Relaxed structures: V3Bi on amorphous ZrO2

The learned potential PET-MAD made the oxide and the electrode by melting and quenching. DFT then relaxed the atoms toward forces of 0.1 eV/Å.

A periodic stack of oxide and electrode (Bi16O84V47Zr42), relaxed in r2SCAN:
189
Lattice="10.5 0 0 0 10.5 0 0 0 26.7855" pbc="T T T"
Zr 1.146 6.108 0.19
Zr 9.465 9.458 0.605
O 8.078 7.794 0.685
Zr 10.042 2.502 0.821
O 0.566 4.308 0.998
O 3.414 0.561 1.081
Zr 6.852 1.115 1.066
O 0.273 7.84 1.129
O 0.309 0.577 1.183
O 5.377 2.771 1.181
O 5.061 8.2 1.196
O 8.105 2.938 1.434
Zr 6.729 4.508 1.764
O 4.858 5.673 1.75
O 2.802 2.945 1.914
O 7.852 9.97 1.855
O 2.151 6.141 2.06
O 2.586 8.839 2.245
Zr 7.105 8.088 2.377
Zr 1.915 0.241 2.455
O 7.632 6.029 2.734
Zr 3.915 7.271 2.689
O 5.96 1.021 3.027
Zr 1.436 4.225 2.967
O 0.127 2.676 3.11
Zr 4.406 2.52 3.232
Zr 0.847 7.665 3.166
O 0.081 5.72 3.539
O 8.808 8.092 3.546
O 0.475 9.69 3.54
O 5.851 3.973 3.618
O 5.551 7.797 3.836
O 2.993 1.048 3.988
O 8.589 0.862 4.204
O 2.966 3.913 4.289
O 2.57 7.28 4.311
Zr 8.827 6.188 4.484
O 8.442 4.194 4.672
Zr 6.68 0.75 4.96
Zr 9.568 2.52 5.072
Zr 9.569 9.62 5.116
O 5.082 2.133 5.264
O 0.053 7.709 5.311
O 5.132 9.984 5.529
Zr 6.384 4.101 5.587
O 7.045 6.246 5.562
O 7.565 9.385 5.578
Zr 3.49 0.595 5.948
O 0.614 3.595 5.932
Zr 5.914 8.005 5.916
O 10.214 0.757 6.142
O 7.52 2.344 6.247
Zr 2.184 7.716 6.238
O 2.151 9.715 6.15
Zr 2.79 4.037 6.353
O 4.709 4.596 6.423
O 4.151 7.606 6.539
O 1.957 5.807 6.979
O 2.787 2.107 7.138
V 0.079 3.645 7.829
V 9.901 1.125 7.987
V 8.248 2.57 8.104
Bi 9.12 8.79 8.515
V 1.655 2.32 8.733
Bi 6.53 5.923 8.74
V 1.424 5.453 8.785
Bi 5.259 10.375 8.982
Bi 2.063 8.431 9.341
V 9.128 4.941 9.408
V 0.557 0.193 9.905
Bi 3.774 3.93 9.9
V 8.224 0.623 10.127
V 9.812 2.533 10.339
V 6.855 8.393 10.332
V 7.087 3.395 10.357
V 10.299 6.685 10.662
V 0.95 4.266 10.789
V 2.598 6.301 11.033
V 4.461 8.357 11.018
V 1.917 1.982 11.294
V 5.168 6.039 11.264
V 7.644 6.145 11.297
V 9.035 8.874 11.308
V 5.994 0.555 11.532
V 2.862 10.193 11.511
V 10.376 0.557 12.117
V 9.116 4.559 12.146
V 6.236 3.509 12.219
V 0.949 8.477 12.164
V 8.246 2.085 12.404
V 3.175 4.643 12.619
V 6.393 8.077 12.594
V 7.67 10.173 12.824
V 0.325 2.983 12.923
V 1.012 5.901 12.9
V 9.137 7.203 13.126
V 3.26 7.677 13.075
Bi 3.965 1.931 13.168
V 4.668 9.755 13.464
V 1.858 10.222 13.872
Bi 6.49 5.649 14.03
V 9.576 9.36 14.091
V 6.408 1.089 14.311
V 9.623 1.135 14.509
V 7.974 3.072 14.562
V 0.917 7.785 14.76
Bi 9.937 5.11 14.985
Bi 2.953 5.757 15.174
V 6.274 9.085 15.254
V 3.429 8.607 15.569
V 3.916 0.421 15.668
Bi 1.616 2.115 15.665
V 0.897 9.772 16.046
V 7.84 0.33 16.216
Bi 8.83 7.944 16.4
Bi 5.809 2.611 16.602
Bi 9.321 2.576 17.145
V 5.649 10.469 17.351
Bi 5.208 7.64 17.589
Bi 2.935 9.858 18.087
Bi 9.55 10.151 18.41
V 7.157 1.364 18.873
O 6.712 3.143 19.684
O 5.737 0.368 19.997
O 4.717 5.444 19.983
O 8.525 5.421 20.153
O 3.561 2.251 20.378
Zr 6.64 6.428 20.38
O 1.149 7.359 20.425
O 1.945 4.926 20.561
O 7.27 8.229 20.575
Zr 5.038 3.573 20.748
Zr 0.01 5.673 20.709
O 8.204 1.429 20.753
O 10.38 3.512 20.895
Zr 3.224 6.612 21.008
Zr 0.928 9.356 21.02
Zr 3.891 0.224 21.076
O 1.583 0.762 21.141
Zr 8.305 3.382 21.097
O 3.063 8.882 21.225
Zr 7.311 10.165 21.203
Zr 1.862 2.972 21.453
O 9.422 9.459 21.557
O 6.648 4.747 21.842
O 5.19 7.102 21.768
O 3.639 4.168 22.21
O 5.813 2.456 22.466
O 5.525 9.997 22.511
O 10.183 5.841 22.6
O 3.364 1.103 22.959
O 2.858 6.625 22.977
O 0.881 8.849 23.105
O 8.667 3.249 23.169
O 7.828 0.279 23.41
O 1.441 3.363 23.459
Zr 5.618 8 23.493
Zr 9.358 9.371 23.562
O 7.68 8.034 23.652
Zr 6.313 4.146 23.834
Zr 5.268 1.179 23.958
Zr 3.038 4.701 24.078
O 10.356 0.653 24.169
Zr 9.941 4.789 24.304
O 5.003 5.71 24.324
O 7.902 5.341 24.368
Zr 2.193 7.978 24.405
O 4.019 8.88 24.39
Zr 1.866 1.006 24.538
Zr 8.65 1.768 24.618
O 4.391 3.193 24.67
O 1.405 5.894 24.878
O 6.725 2.374 24.977
O 3.849 0.932 25.445
O 9.413 8.71 25.525
O 1.925 9.742 25.545
Zr 7.958 7.023 25.599
O 5.966 7.681 25.553
O 9.723 3.187 25.657
O 9.754 5.998 25.984
O 1.696 2.229 26.091
O 3.277 4.749 26.331
O 2.98 7.44 26.359
Zr 4.812 6.253 26.538
O 5.859 0.024 26.551
O 8.658 0.899 26.605
Zr 3.997 9.577 26.608
Zr 3.567 2.636 26.745
O 6.7 5.405 26.73

A periodic stack of oxide and electrode (Bi16O84V47Zr42), relaxed in r2SCAN:
189
Lattice="10.5 0 0 0 10.5 0 0 0 27.4263" pbc="T T T"
Zr 2.034 3.002 0.095
Zr 6.652 5.517 0.219
O 5.788 9.532 0.173
Zr 7.041 0.805 0.279
O 2.919 1.106 0.389
Zr 9.272 3.122 0.494
O 0.534 4.443 0.746
O 2.687 6.237 1.146
O 10.463 7.054 1.288
Zr 8.925 8.615 1.307
O 0.158 1.949 1.375
O 8.51 4.948 1.395
O 7.621 2.551 1.509
Zr 1.875 8.265 1.607
O 3.25 3.207 1.844
O 5.608 0.988 1.878
O 5.718 4.899 1.908
O 0.243 9.507 1.939
O 8.27 10.485 2.129
O 3.304 9.625 2.298
Zr 3.691 1.231 2.397
Zr 3.617 5.096 2.592
O 7.838 7.581 2.552
Zr 10.423 5.487 2.653
Zr 10.262 0.729 2.954
Zr 7.283 4.08 3.018
O 1.761 1.249 3.42
O 2.155 7.629 3.494
O 1.63 4.783 3.56
O 4.523 6.646 3.584
O 5.864 9.348 3.587
Zr 6.896 0.655 3.682
O 6.084 2.724 3.795
O 9.187 4.417 3.852
O 8.757 1.748 3.969
Zr 4.02 8.675 4.096
O 10.204 6.812 4.221
O 4.127 0.801 4.41
Zr 7.08 7.867 4.403
O 3.957 4.124 4.486
O 6.965 5.62 4.563
O 8.083 9.628 4.719
O 0.151 10.366 4.932
Zr 2.073 0.73 5.309
Zr 1.387 7.227 5.426
Zr 1.924 4.018 5.491
O 2.671 9.231 5.495
Zr 5.09 2.538 5.618
Zr 4.919 5.767 5.551
O 5.354 7.761 5.633
O 6.785 1.379 5.744
O 0.568 2.46 5.654
Zr 8.996 5.529 5.653
Zr 8.981 2.034 6.001
O 2.928 5.979 6.016
O 0.49 5.322 6.148
O 8.293 7.417 6.111
O 3.061 2.337 6.244
Zr 9.387 9.309 6.252
O 8.55 3.845 6.603
O 5.475 4.178 6.627
O 0.44 8.216 6.798
O 9.142 0.489 7.242
Bi 3.171 7.528 9.49
Bi 1.801 4.03 9.78
Bi 6.991 7.831 9.852
Bi 9.139 4.846 10.218
Bi 6.893 0.699 10.435
Bi 5.261 4.455 10.385
Bi 10.14 9.83 10.492
Bi 3.286 0.668 10.55
V 0.818 6.844 10.954
V 4.994 7.308 11.736
V 9.15 7.275 11.736
V 2.838 5.771 11.776
V 7.59 3.161 11.869
V 2.405 8.654 11.912
V 3.012 3.057 12.267
V 7.07 6.054 12.279
V 5.285 1.976 12.44
V 7.543 9.043 12.391
V 0.808 4.123 12.476
V 0.894 0.999 12.567
V 4.783 9.574 12.636
V 8.55 0.857 12.966
V 10.289 9.1 13.149
V 5.073 4.826 13.182
V 9.088 4.952 13.252
V 3.375 0.708 13.435
V 1.024 6.779 13.434
V 3.801 7.178 13.839
V 7.16 3.159 13.894
V 9.786 2.639 14.016
V 2.662 4.815 14.132
V 8.82 7.102 14.166
V 6.176 0.456 14.273
V 1.994 9.193 14.27
V 6.202 8.083 14.363
V 1.789 2.364 14.594
V 4.299 2.868 14.746
V 8.346 9.47 14.818
V 0.05 0.33 14.974
V 6.775 5.775 14.954
V 0.425 4.861 15.114
V 4.226 9.481 15.38
V 0.089 8.056 15.587
V 8.128 1.414 15.685
V 8.592 4.466 15.79
V 4.512 5.243 15.845
V 2.312 6.76 15.865
V 6.335 3.173 15.994
V 4.107 1.282 16.478
V 7.806 7.469 16.456
V 2.448 3.896 16.6
V 5.175 7.58 16.631
V 6.299 9.784 16.578
Bi 10.407 2.546 16.907
Bi 2.064 9.358 17.174
Bi 9.177 9.765 17.512
Bi 10.407 6.08 17.661
V 4.52 3.301 17.815
Bi 6.707 5.377 17.921
Bi 6.572 1.467 18.296
Bi 3.431 5.975 18.359
V 4.38 10.259 18.382
Bi 2.456 1.955 18.904
O 4.333 9.532 20.129
O 7.791 8.479 20.235
O 0.806 4.857 20.42
O 1.242 8.061 20.83
O 5.505 3.01 20.984
O 8.54 3.163 21.021
Zr 9.605 8.25 21.046
Zr 6.124 8.988 21.135
Zr 2.104 6.138 21.179
O 9.658 10.197 21.373
Zr 9.902 4.366 21.711
O 8.971 6.206 21.652
Zr 2.741 9.367 21.723
Zr 3.828 2.73 21.92
O 3.497 7.424 22.033
O 2.687 0.991 22.12
O 3.025 4.542 22.109
O 6.876 0.033 22.179
Zr 7.027 3.04 22.346
O 6.288 7.404 22.348
O 4.573 9.495 22.82
O 1.058 6.056 22.995
O 9.384 8.353 23.098
O 0.521 3.281 23.228
Zr 8.817 10.388 23.152
O 1.522 9.485 23.347
O 5.319 2.134 23.409
O 6.186 4.567 23.45
O 8.63 4.247 23.454
Zr 7.895 6.227 23.476
O 7.909 1.771 23.753
Zr 4.687 7.465 23.782
Zr 1.787 1.111 24.032
O 3.13 2.874 24.025
Zr 5.718 0.22 24.112
Zr 1.932 4.511 24.138
O 10.258 0.834 24.239
Zr 0.735 7.748 24.387
O 3.984 5.516 24.598
O 7.405 9.674 24.605
Zr 9.43 2.737 24.795
O 9.4 6.502 24.789
O 6.528 6.915 24.802
O 2.796 7.634 24.811
Zr 5.014 3.722 24.954
O 3.233 0.386 25.094
O 5.019 8.988 25.236
O 1.032 2.644 25.72
O 1.338 5.691 25.721
O 5.667 1.115 26.073
O 9.272 4.282 26.183
Zr 6.833 8.444 26.183
O 0.281 8.042 26.265
O 6.337 4.082 26.374
O 8.571 1.822 26.535
O 3.394 4.107 26.543
Zr 3.248 6.463 26.514
Zr 10.047 6.128 26.744
Zr 3.988 10.139 26.813
O 5.213 6.748 27.058
O 8.237 9.663 27.142
O 8.074 7.044 27.237
O 2.917 8.471 27.285

A periodic stack of oxide and electrode (Bi16O84V47Zr42), relaxed in r2SCAN:
189
Lattice="10.5 0 0 0 10.5 0 0 0 27.13" pbc="T T T"
Zr 4.505 0.712 0.146
O 2.88 2.284 0.137
O 5.528 5.513 0.156
Zr 7.586 9.597 0.158
Zr 7.53 2.263 0.334
O 9.39 3.379 0.317
Zr 3.854 4.214 0.267
O 5.451 2.671 0.531
O 1.541 8.267 0.559
O 0.745 0.9 0.863
O 9.537 8.932 0.913
O 2.733 5.763 1.021
O 8.668 0.731 1.058
O 3.069 10.345 1.139
O 7.839 6.116 1.194
O 6.234 0.359 1.27
Zr 5.873 6.895 1.613
O 1.177 3.441 1.73
O 0.103 5.94 1.682
O 4.5 8.315 1.902
O 7.162 8.518 2.08
Zr 2.347 1.69 2.201
O 7.532 3.152 2.215
Zr 2.463 8.739 2.339
O 3.823 3.816 2.386
Zr 9.609 3.882 2.376
Zr 9.089 7.261 2.448
Zr 9.95 0.083 2.515
O 4.339 1.269 2.612
Zr 5.687 2.729 2.985
Zr 2.143 5.027 2.953
O 1.52 0.025 3.138
Zr 5.511 9.919 3.057
O 0.103 8.548 3.217
O 10.003 2.052 3.273
O 8.682 5.357 3.405
O 5.83 6.221 3.443
O 2.38 7.014 3.527
O 6.484 1.018 3.99
O 3.731 9.576 3.959
O 0.41 4.439 4.092
O 8.932 10.23 4.248
O 2.253 2.24 4.261
O 8.627 7.48 4.565
O 5.554 3.477 4.812
O 2.925 4.979 4.9
O 6.282 9.062 4.859
Zr 2.522 0.217 5.172
Zr 6.27 7.038 5.162
Zr 0.281 2.559 5.298
Zr 9.357 5.542 5.271
Zr 10.248 8.82 5.322
Zr 7.465 0.037 5.572
Zr 2.58 6.902 5.59
O 0.504 0.556 5.668
O 1.821 8.832 5.698
O 9.018 3.576 5.799
O 0.368 6.77 5.845
Zr 3.477 3.246 5.997
O 4.508 7.098 5.992
O 7.376 5.629 6.146
O 3.804 1.262 6.203
Zr 6.697 3.678 6.48
O 1.585 3.246 6.629
O 7.157 1.681 6.747
O 8.787 9.25 6.713
O 4.91 3.913 7.243
V 7.606 1.06 8.536
V 8.272 9.484 8.526
Bi 9.843 2.531 8.896
Bi 2.347 7.292 8.968
Bi 1.743 0.176 9.318
Bi 6.023 7.833 9.404
Bi 5.197 1.897 9.709
Bi 7.342 4.48 9.685
Bi 2.526 4.125 10.086
V 6.764 10.264 10.437
V 10.15 5.764 10.627
V 9.502 0.113 10.696
V 0.482 8.446 10.79
V 4.681 6.123 11.143
V 7.904 1.989 11.214
V 8.479 8.309 11.179
V 3.398 8.909 11.173
V 0.477 2.349 11.304
V 1.911 6.398 11.575
V 3.265 1.842 11.694
V 7.454 6.363 11.73
V 1.414 0.137 12.114
V 5.66 0.961 12.302
V 6.149 3.791 12.279
V 9.008 4.019 12.265
V 5.852 8.718 12.301
V 1.091 4.182 12.637
V 9.937 6.542 12.757
V 7.842 10.456 12.767
V 3.715 4.583 13.04
V 3.68 7.369 13.102
V 1.505 8.31 13.099
V 9.87 9.267 13.054
V 9.969 1.597 13.257
V 5.798 6.213 13.43
V 3.584 10.088 13.471
V 2.061 2.046 13.8
V 7.518 2.401 13.831
V 4.535 2.203 13.935
V 7.722 8.024 13.965
V 7.97 5.214 14.149
V 1.645 5.967 14.172
V 6.172 0.118 14.719
V 10.273 4.323 14.691
V 1.029 10.233 14.686
V 5.178 8.439 14.889
V 8.918 0.074 15.029
V 5.773 4.146 15.02
V 10.113 7.602 15.059
V 3.023 3.926 15.24
V 4.034 6.206 15.349
V 2.476 8.255 15.38
V 3.18 0.298 15.634
V 6.616 6.464 15.852
Bi 0.868 2.044 16.459
Bi 7.849 2.141 16.669
Bi 7.687 8.856 16.86
Bi 4.756 1.994 17.034
Bi 8.75 5.253 17.007
Bi 1.431 5.808 17.008
Bi 0.6 9.223 17.316
Bi 4.357 8.772 17.499
Bi 4.909 5.069 17.671
O 1.743 6.447 20.123
O 4.886 1.238 20.509
O 2.617 9.752 20.518
O 7.055 3.683 20.622
O 4.074 4.425 20.651
O 10.063 8.481 20.756
O 6.672 9.445 20.835
Zr 4.631 9.827 20.935
O 0.779 1.636 21.203
Zr 5.23 3.005 21.3
Zr 3.322 6.148 21.271
Zr 0.885 10.111 21.273
O 9.846 4.796 21.364
Zr 0.36 6.651 21.493
O 4.659 7.652 21.512
O 7.23 6.603 21.724
Zr 8.184 8.671 21.73
Zr 7.89 4.688 22
Zr 0.423 3.225 22.27
O 1.67 4.954 22.466
O 1.887 7.559 22.527
O 9.219 10.288 22.615
O 4.257 10.294 22.934
O 6.288 3.962 23.031
O 9.474 7.25 22.983
O 4.108 2.587 23.06
O 1.588 10.176 23.122
O 9.188 2.835 23.203
O 4.15 5.685 23.197
Zr 5.761 6.908 23.239
O 6.752 1.177 23.525
O 7.135 8.685 23.618
Zr 2.857 1.093 23.883
O 1.618 2.77 23.961
Zr 8.744 0.98 24.126
Zr 2.713 4.669 24.272
O 4.554 8.174 24.333
Zr 2.445 8.349 24.28
O 7.315 6.096 24.422
Zr 5.78 2.778 24.547
Zr 5.697 9.96 24.463
Zr 8.941 7.689 24.843
O 4.52 1.165 25.194
O 2.45 6.498 25.207
O 0.541 8.111 25.322
O 4.271 3.964 25.383
O 10.404 1.298 25.52
O 9.046 9.674 25.506
O 2.336 10.138 25.478
O 7.227 3.59 25.809
O 7.265 0.89 25.9
O 9.592 6.082 26.037
O 1.627 4.393 26.175
Zr 7.565 5.547 26.4
O 7.434 7.737 26.376
O 5.491 9.574 26.411
Zr 0.445 9.86 26.496
Zr 0.715 2.67 26.797
Zr 1.049 6.439 26.878

A periodic stack of oxide and electrode (Bi16O84V47Zr42), relaxed in r2SCAN:
189
Lattice="10.5 0 0 0 10.5 0 0 0 27.3451" pbc="T T T"
O 5.871 3.827 0.028
Zr 7.043 8.695 0.044
O 7.893 0.047 0.108
Zr 3.376 9.545 0.057
O 8.398 3.151 0.179
Zr 7.465 5.331 0.162
Zr 6.54 1.815 0.268
Zr 3.949 5.94 0.43
O 1.952 6.144 0.621
O 10.149 1.363 1.002
O 8.122 7.253 1.071
O 0.333 3.843 1.253
O 3.714 7.939 1.284
O 10.267 9.119 1.31
O 2.386 0.101 1.396
O 5.009 1.426 1.666
O 3.238 4.225 1.679
O 6.02 9.091 1.9
O 0.009 6.595 1.99
O 7.805 4.65 2.102
O 5.356 6.078 2.068
O 7.421 1.785 2.193
Zr 9.085 2.972 2.224
Zr 1.372 5.105 2.405
Zr 0.715 0.275 2.468
Zr 3.741 2.51 2.792
Zr 4.77 7.784 3.008
Zr 9.32 7.927 3.014
Zr 6.443 0.245 3.164
O 8.26 9.717 3.31
O 1.977 1.711 3.466
O 9.89 1.583 3.578
Zr 6.549 5.154 3.576
O 10.103 4.183 3.671
O 2.829 7.006 3.666
O 5.016 3.768 3.842
O 7.818 6.8 4.011
O 0.297 9.369 3.957
O 2.251 4.205 4.231
O 4.792 1.222 4.297
O 5.595 9.143 4.416
O 5.306 6.476 4.74
O 10.371 6.893 4.683
Zr 0.63 2.763 4.897
O 7.315 1.103 4.966
O 7.473 4.037 4.994
Zr 9.103 0.142 5.1
Zr 1.688 7.881 5.076
Zr 3.63 5.294 5.315
Zr 9.208 5.328 5.452
Zr 5.796 2.599 5.583
O 2.777 9.448 5.656
Zr 6.957 7.752 5.922
O 0.011 1.229 6.011
O 8.453 9.026 6.019
Zr 4.618 10.089 6.017
O 10.468 4.101 6.259
O 2.427 6.513 6.286
O 4.614 4.037 6.414
O 7.987 6.274 6.714
O 5.168 1.278 6.902
O 5.576 8.68 7.005
Bi 9.911 9.804 9.373
Bi 10.363 3.048 9.931
Bi 0.183 6.637 9.856
Bi 7.277 0.87 9.995
Bi 7.726 4.884 9.991
Bi 3.051 7.54 11.327
Bi 5.112 3.12 11.59
Bi 2.375 0.62 11.743
V 9.975 0.844 11.835
Bi 6.188 8.082 11.769
V 0.445 9.005 11.851
V 8.185 2.691 12.018
V 8.842 7.224 11.988
V 9.705 4.946 12.087
V 8.49 9.72 12.058
V 6.321 0.403 12.672
V 0.734 6.888 12.739
V 0.306 2.751 12.827
V 7.087 4.999 12.799
V 4.19 1.189 13.7
V 2.293 8.904 13.835
V 6.514 2.688 13.989
V 3.155 6.326 14.005
V 4.756 9.021 14.039
V 8.624 0.961 14.136
V 0.809 4.726 14.127
V 10.069 8.958 14.146
V 8.896 3.698 14.224
V 4.537 4.418 14.223
V 1.059 0.621 14.322
V 8.97 6.391 14.304
V 5.861 6.774 14.424
V 7.456 8.808 14.37
V 2.571 2.595 14.753
V 6.144 0.488 15.145
V 1.027 6.942 15.209
V 6.957 4.73 15.321
V 0.034 2.702 15.736
V 3.6 0.052 15.799
V 4.873 2.862 16.011
V 2.253 4.654 16.036
V 3.422 7.686 16.03
V 10.063 0.243 16.185
V 7.785 2.352 16.223
V 9.62 5.276 16.293
V 1.372 9.268 16.296
V 4.753 5.681 16.411
V 7.329 6.933 16.502
V 9.635 7.964 16.531
V 7.939 9.963 16.521
V 5.639 8.676 16.566
V 1.903 1.715 16.833
V 1.483 6.854 17.637
Bi 5.662 0.908 17.905
Bi 7.037 4.491 18.097
Bi 0.477 4.117 18.343
V 5.128 6.978 18.431
Bi 3.247 9.185 18.418
Bi 9.233 1.408 18.499
Bi 3.635 4.23 18.508
V 10.491 9.137 18.695
Bi 7.708 8.409 18.85
V 10.003 6.807 18.988
O 5.208 6.792 20.416
O 0.526 9.761 20.457
O 10.495 6.331 20.855
O 6.98 1.919 20.992
O 2.929 0.993 21.081
O 1.038 2.766 21.129
O 7.633 5.542 21.07
Zr 7.433 0.013 21.349
O 2.689 7.775 21.34
O 5.739 9.421 21.364
Zr 6.784 3.77 21.593
O 4.743 4.05 21.552
Zr 0.7 8.124 21.622
Zr 0.121 4.461 21.718
Zr 6.944 7.219 21.683
Zr 0.782 0.867 21.784
Zr 3.85 6.133 21.758
O 8.401 8.743 22.002
Zr 3.837 9.898 21.994
Zr 3.198 2.767 22.115
O 2.254 4.755 22.21
O 9.316 0.895 22.286
O 8.856 3.722 22.525
O 1.869 9.733 22.817
O 5.51 6.426 22.988
O 4.324 1.065 23.216
O 7.059 0.138 23.405
O 1.642 1.908 23.388
O 6.569 3.22 23.524
O 0.23 5.158 23.625
O 8.06 6.842 23.641
O 0.072 8.279 23.629
O 3.115 6.78 23.744
O 4.413 8.97 23.811
Zr 8.284 1.868 23.899
O 3.585 3.519 24.077
Zr 8.602 8.901 24.134
Zr 2.119 5.152 24.507
Zr 8.829 5.199 24.494
Zr 2.067 8.492 24.672
Zr 5.345 0.137 24.843
O 9.201 0.216 24.941
Zr 5.121 7.201 24.922
O 9.32 3.165 25.037
Zr 2.513 1.865 25.186
Zr 5.416 3.618 25.239
O 6.631 8.74 25.184
O 7.01 5.018 25.423
O 3.05 10.358 25.444
O 6.794 1.724 25.509
O 1.222 6.689 25.529
O 4.154 5.322 25.758
O 1.645 3.697 25.909
O 4.419 1.97 26.002
O 0.791 1.283 26.148
O 3.604 7.862 26.089
O 9.092 8.408 26.208
O 9.381 5.569 26.498
O 1.197 8.992 26.552
Zr 10.402 3.007 26.778
O 5.938 6.855 26.934
O 5.296 10.116 26.891
Zr 9.928 10.302 26.865
Zr 0.158 7.2 27.295

A periodic stack of oxide and electrode (Bi16O84V47Zr42), relaxed in r2SCAN:
189
Lattice="10.5 0 0 0 10.5 0 0 0 26.3331" pbc="T T T"
Zr 1.417 8.268 0.187
Zr 9.066 0.337 0.34
Zr 1.585 2.723 0.272
O 10.307 9.306 0.412
Zr 6.932 3.025 0.616
Zr 9.253 5.78 0.613
O 2.828 4.24 0.688
O 3.148 6.733 0.988
O 0.469 6.677 1.09
O 5.308 9.736 1.146
O 2.831 1.393 1.268
O 5.758 7.168 1.294
O 0.186 1.441 1.44
O 0.329 4.076 1.432
O 2.537 9.29 1.51
O 5.484 1.842 1.694
O 8.098 4.434 1.683
O 5.398 4.465 1.708
O 8.018 1.667 1.948
O 8.044 9.606 1.876
Zr 1.877 5.475 2.068
O 8.53 6.92 2.147
Zr 4.104 8.117 2.272
Zr 6.498 0.18 2.653
Zr 1.73 0.476 2.71
Zr 6.772 5.938 2.728
Zr 9.624 2.748 2.884
Zr 4.835 3.245 3.333
O 0.232 9.445 3.345
O 2.944 4.387 3.429
O 2.379 7.057 3.447
Zr 8.93 8.466 3.446
O 4.968 6.789 3.669
O 5.119 9.367 3.683
O 3.331 1.857 3.78
O 9.979 4.479 3.886
O 0.79 1.936 3.965
O 6.508 4.346 4.083
O 2.689 9.907 4.133
O 5.787 1.455 4.27
O 7.432 7.17 4.326
O 7.604 9.735 4.455
O 8.783 1.791 4.621
O 10.204 7.247 4.934
Zr 1.36 8.508 4.987
Zr 3.54 6.081 5.087
Zr 4.046 0.473 5.188
Zr 2.272 3.187 5.233
Zr 5.947 8.199 5.19
O 4.295 4.013 5.392
Zr 10.149 5.228 5.645
O 1.792 5.254 5.729
O 3.146 7.907 5.83
Zr 7.23 0.988 5.902
Zr 10.311 1.285 5.972
O 5.434 6.449 6.148
O 0.713 10.015 6.058
Zr 6.436 4.555 6.167
O 5.641 10.05 6.223
O 2.869 1.602 6.3
O 0.429 3.204 6.275
O 8.334 5.072 6.426
O 6.52 2.652 6.651
O 8.787 0.749 7.066
Bi 4.643 4.726 8.948
Bi 4.39 8.497 9.197
Bi 0.85 8.904 9.336
Bi 5.15 1.32 9.461
Bi 1.029 5.568 9.938
Bi 7.853 7.873 9.956
Bi 0.617 1.723 10.118
Bi 8.276 3.522 10.254
V 2.992 0.204 10.756
V 3.152 2.917 10.783
V 5.645 6.618 10.951
V 7.208 1.194 11.342
V 5.689 3.657 11.338
V 8.934 9.982 11.323
V 2.688 7.928 11.36
V 3.725 5.472 11.459
V 10.165 7.6 11.714
V 5.606 9.475 11.701
V 8.125 5.697 11.944
V 0.951 10.016 11.983
V 4.908 1.292 12.467
V 1.698 5.513 12.623
V 2.111 1.934 12.693
V 9.598 1.291 12.819
V 7.34 7.845 13.046
V 7.188 3.01 13.058
V 5.913 5.473 13.108
V 4.474 7.671 13.066
V 3.235 9.916 13.065
V 4.112 3.485 13.289
Bi 10.126 3.962 13.48
V 1.508 7.991 13.535
V 7.499 0.242 13.58
V 9.624 9.203 13.589
V 9.711 6.669 13.894
V 3.478 5.891 14.23
V 5.458 9.704 14.348
V 1.254 0.15 14.538
V 7.664 5.155 14.747
V 3.436 1.066 14.979
V 8.487 2.315 14.973
V 5.773 1.804 15.054
V 2.446 3.938 15.052
V 5.614 7.111 15.183
V 5.37 4.372 15.38
V 3.044 8.597 15.404
V 7.678 8.819 15.403
V 9.532 0.272 15.546
V 1.207 6.233 15.512
V 0.346 8.555 15.812
V 8.975 6.929 16.113
V 9.749 4.807 16.22
V 7.39 0.406 16.492
Bi 0.649 2.369 16.675
Bi 3.586 6.018 17.041
Bi 4.896 9.734 17.113
Bi 4.016 2.621 17.317
Bi 7.412 3.117 17.325
V 1.763 10.23 17.315
Bi 6.87 6.179 17.559
V 10.475 6.69 17.942
V 1.748 7.913 17.928
Bi 9.253 9.331 18.016
O 1.959 0.459 19.151
Zr 1.578 2.439 19.751
O 9.878 6.594 19.766
O 2.381 7.65 19.793
O 6.675 1.144 20.013
O 1.516 4.535 20.051
O 10.15 2.599 20.242
O 8.114 4.263 20.371
O 4.425 4.976 20.42
O 6.418 7.087 20.497
Zr 2.488 9.53 20.51
O 4.551 9.806 20.604
Zr 8.07 2.224 20.775
Zr 10.049 4.839 20.817
Zr 6.322 5.175 20.955
Zr 2.827 5.925 21.032
O 3.008 1.994 21.119
Zr 5.095 1.22 21.338
Zr 9.614 8.006 21.316
O 0.545 9.507 21.276
O 7.947 9.087 21.46
O 6.291 3.006 21.706
Zr 5.872 8.539 21.669
O 0.841 6.517 21.986
O 8.71 6.305 22.22
O 4.019 7.448 22.208
O 8.573 1.364 22.558
O 10.285 4.074 22.63
O 2.712 9.73 22.597
O 6.124 10.472 22.594
O 2.508 4.668 22.679
O 6.074 5.394 22.936
O 0.941 1.626 22.956
O 4.514 2.026 23.162
Zr 2.644 2.711 23.334
O 9.694 8.789 23.338
Zr 0.787 10.158 23.319
Zr 8.002 9.988 23.462
O 6.796 8.109 23.676
Zr 5.862 3.449 23.83
O 7.94 3.802 23.75
Zr 0.904 5.509 23.757
Zr 9.578 2.614 23.993
Zr 7.776 6.019 23.978
Zr 3.437 8.291 24.007
O 4.084 4.16 24.645
O 9.797 0.551 24.67
O 0.997 3.521 24.799
O 2.015 6.909 24.781
O 9.698 5.582 24.933
O 1.845 9.408 24.905
O 4.597 9.651 25.041
O 4.792 7.08 25.141
O 2.812 1.703 25.177
O 5.857 2.013 25.472
O 7.502 10.015 25.501
O 6.445 4.647 25.63
O 8.696 2.447 25.939
O 7.829 6.979 25.859
Zr 6.259 8.373 25.903
Zr 4.375 0.828 26.21
Zr 4.493 5.347 26.194
